Relaxed surfaces of Na3SbO (P-1)

Miller indices refer to the conventional cell with roughly a = 5.5 Å, b = 5.5 Å, c = 24.3 Å, alpha = 90.8°, beta = 93.5°, gamma = 120.0°. A slab's termination, or an adsorbate's site, needn't be the most stable one. Unless it was free, the lattice is the bulk crystal's, which may come from another functional.

A (001) slab (36 Na, 12 O and 12 Sb atoms), relaxed in r2SCAN with the first 42 atoms held:
60
Lattice="5.6669 0 0 -0.2395 9.7016 0 0 0 39.6493" pbc="T T F"
Na 3.245 3.438 13.011
Na 0.292 8.289 13.011
Sb 0.66 1.703 13.87
Sb 3.373 6.554 13.87
Na 3.535 0.085 14.305
Na 0.581 4.936 14.305
Na 0.512 1.792 17.096
Na 3.267 3.425 17.114
Na 3.226 6.643 17.096
Na 0.314 8.276 17.114
Sb 3.371 0.18 17.353
Sb 0.418 5.031 17.353
O 5.07 0.17 18.306
O 2.489 1.635 18.276
O 5.237 3.548 18.282
O 2.117 5.021 18.306
O 5.202 6.485 18.276
O 2.284 8.399 18.282
Na 1.355 0.103 19.818
Na 4.374 1.852 19.832
Na 1.388 3.403 19.825
Na 4.069 4.954 19.818
Na 1.421 6.703 19.832
Na 4.102 8.254 19.825
O 0.659 1.785 21.343
O 3.372 6.636 21.343
O 3.24 0.32 21.374
O 3.206 3.258 21.368
O 0.287 5.171 21.374
O 0.253 8.108 21.368
Sb 2.358 1.775 22.296
Sb 5.072 6.626 22.296
Na 5.176 3.381 22.535
Na 2.223 8.231 22.535
Na 5.217 0.163 22.553
Na 2.264 5.014 22.553
Na 2.195 1.87 25.345
Na 4.908 6.721 25.345
Sb 5.07 0.252 25.779
Sb 2.116 5.103 25.779
Na 5.198 3.368 26.638
Na 2.245 8.219 26.638
Na 2.991 6.052 7.568
Na 1.633 1.498 7.824
Na 4.158 9.329 8.697
Sb 1.279 8.26 8.893
Na 0.285 5.256 9.191
Sb 3.181 3.521 9.475
Na 2.952 6.439 10.944
Na 0.153 2.759 11.03
Na 2.417 0.649 11.164
Na 0.359 6.157 28.485
Na 2.623 4.047 28.619
Na 5.491 0.366 28.705
Sb 5.261 3.285 30.175
Na 2.491 1.55 30.458
Sb 1.258 8.247 30.756
Na 4.046 7.178 30.952
Na 1.143 5.308 31.825
Na 5.452 0.754 32.081

A (001) slab (18 Na, 6 O and 6 Sb atoms), relaxed in r2SCAN with the first 12 atoms held:
30
Lattice="5.5583 0 0 2.7916 4.9456 0 0 0 36.858" pbc="T T F"
Na 0.957 1.443 13.351
Na 6.526 4.721 14.305
Na 3.745 3.053 15.258
Sb 0.973 1.143 16.464
Na 6.527 4.024 17.689
Na 3.752 1.963 18.191
Na 0.974 1.153 19.906
Sb 6.541 4.69 20.765
Na 3.758 3.043 21.199
Na 0.974 1.179 24.009
Na 6.536 4.518 23.991
Sb 3.755 2.854 24.248
Na 0.934 1.557 6.81
Sb 6.498 4.928 8.028
Na 3.715 3.268 8.724
Na 0.929 1.639 9.999
Na 6.508 4.834 11.105
Sb 3.735 3.098 12.203
O 2.915 1.375 25.189
O 5.454 2.835 25.207
O 2.933 4.333 25.228
Na 4.761 4.596 26.631
Na 4.761 1.128 26.712
Na 1.818 2.869 26.715
O 1.143 1.153 28.267
O 6.427 4.636 28.267
O 3.635 2.602 28.373
Sb 2.799 1.125 29.304
Na 5.621 2.816 29.286
Na 2.833 4.446 29.281
